Relaxed surfaces of NdCoH6 (R-3m)

Miller indices refer to the conventional cell with roughly a = 4.4 Å, c = 11.1 Å. A slab's termination, or an adsorbate's site, needn't be the most stable one. Unless it was free, the lattice is the bulk crystal's, which may come from another functional.

A (01-12) slab (4 Co, 24 H and 4 Nd atoms), relaxed in r2SCAN+rVV10:
32
Lattice="4.4241 0 0 0 4.514 0 0 0 26.972" pbc="T T F"
H 1.018 4.156 7.694
H 3.406 4.156 7.694
H 0 1.398 8.061
Co 0 0.037 8.743
Nd 2.212 2.461 8.912
H 0 3.18 9.406
H 1.136 0.421 9.687
H 3.288 0.421 9.687
H 1.098 2.094 10.96
H 3.326 2.094 10.96
H 2.212 3.818 11.302
Nd 0 0.137 11.849
Co 2.212 2.434 11.917
H 2.212 1.052 12.517
H 1.13 2.76 12.912
H 3.294 2.76 12.912
H 1.082 4.456 14.06
H 3.342 4.456 14.06
H 0 1.651 14.455
Co 0 0.268 15.055
Nd 2.212 2.566 15.123
H 0 3.398 15.67
H 1.114 0.608 16.012
H 3.31 0.608 16.012
H 1.076 2.281 17.285
H 3.348 2.281 17.285
H 2.212 4.036 17.566
Nd 0 0.241 18.06
Co 2.212 2.666 18.229
H 2.212 1.304 18.911
H 1.194 3.06 19.278
H 3.23 3.06 19.278

A (01-12) slab (6 Co, 36 H and 6 Nd atoms), relaxed in r2SCAN+rVV10 with the first 16 atoms held:
48
Lattice="4.4241 0 0 0 4.514 0 0 0 33.29" pbc="T T F"
H 1.097 4.462 14.078
H 3.327 4.462 14.078
H 0 1.662 14.486
Co 0 0.267 15.066
Nd 2.212 2.524 15.066
H 0 3.386 15.645
H 1.097 0.587 16.053
H 3.327 0.587 16.053
H 1.115 2.294 17.237
H 3.309 2.294 17.237
H 2.212 4.008 17.645
Nd 0 0.356 18.224
Co 2.212 2.613 18.224
H 2.212 1.218 18.804
H 1.115 2.933 19.212
H 3.309 2.933 19.212
H 1.017 4.15 7.688
H 3.407 4.15 7.688
H 0 1.39 8.057
Co 0 0.028 8.739
Nd 2.212 2.449 8.901
H 0 3.172 9.4
H 1.133 0.412 9.687
H 3.291 0.412 9.687
H 1.101 2.085 10.949
H 3.323 2.085 10.949
H 2.212 3.814 11.294
Nd 0 0.14 11.86
Co 2.212 2.429 11.908
H 2.212 1.049 12.512
H 1.125 2.759 12.895
H 3.3 2.759 12.895
H 1.087 0.121 20.395
H 3.337 0.121 20.395
H 0 1.832 20.778
Co 0 0.451 21.382
Nd 2.212 2.74 21.43
H 0 3.581 21.996
H 1.111 0.795 22.341
H 3.313 0.795 22.341
H 1.079 2.469 23.603
H 3.345 2.469 23.603
H 2.212 4.222 23.89
Nd 0 0.431 24.389
Co 2.212 2.852 24.551
H 2.212 1.49 25.233
H 1.195 3.245 25.602
H 3.229 3.245 25.602
